Relaxed surfaces of PtGeS (Pca21)

Miller indices refer to the conventional cell with roughly a = 5.9 Å, b = 5.9 Å, c = 5.8 Å. A slab's termination, or an adsorbate's site, needn't be the most stable one. Unless it was free, the lattice is the bulk crystal's, which may come from another functional.

A (010) slab (8 Ge, 8 Pt and 8 S atoms), relaxed in r2SCAN:
24
Lattice="5.8685 0 0 0 5.8962 0 0 0 24.465" pbc="T T F"
S 5.134 0.681 7.093
S 2.2 2.268 7.093
Pt 2.944 0.056 7.851
Pt 0.009 2.892 7.851
Ge 3.587 3.614 8.374
Ge 0.653 5.23 8.374
Ge 3.648 0.688 10.08
Ge 0.714 2.26 10.08
Pt 2.957 2.96 10.703
Pt 0.023 5.885 10.703
S 5.227 3.624 11.368
S 2.293 5.22 11.368
S 5.227 0.676 13.097
S 2.293 2.272 13.097
Pt 2.957 0.011 13.762
Pt 0.023 2.937 13.762
Ge 3.648 3.636 14.385
Ge 0.714 5.208 14.385
Ge 3.587 0.666 16.091
Ge 0.653 2.282 16.091
Pt 2.944 3.004 16.614
Pt 0.009 5.84 16.614
S 5.134 3.629 17.372
S 2.2 5.216 17.372
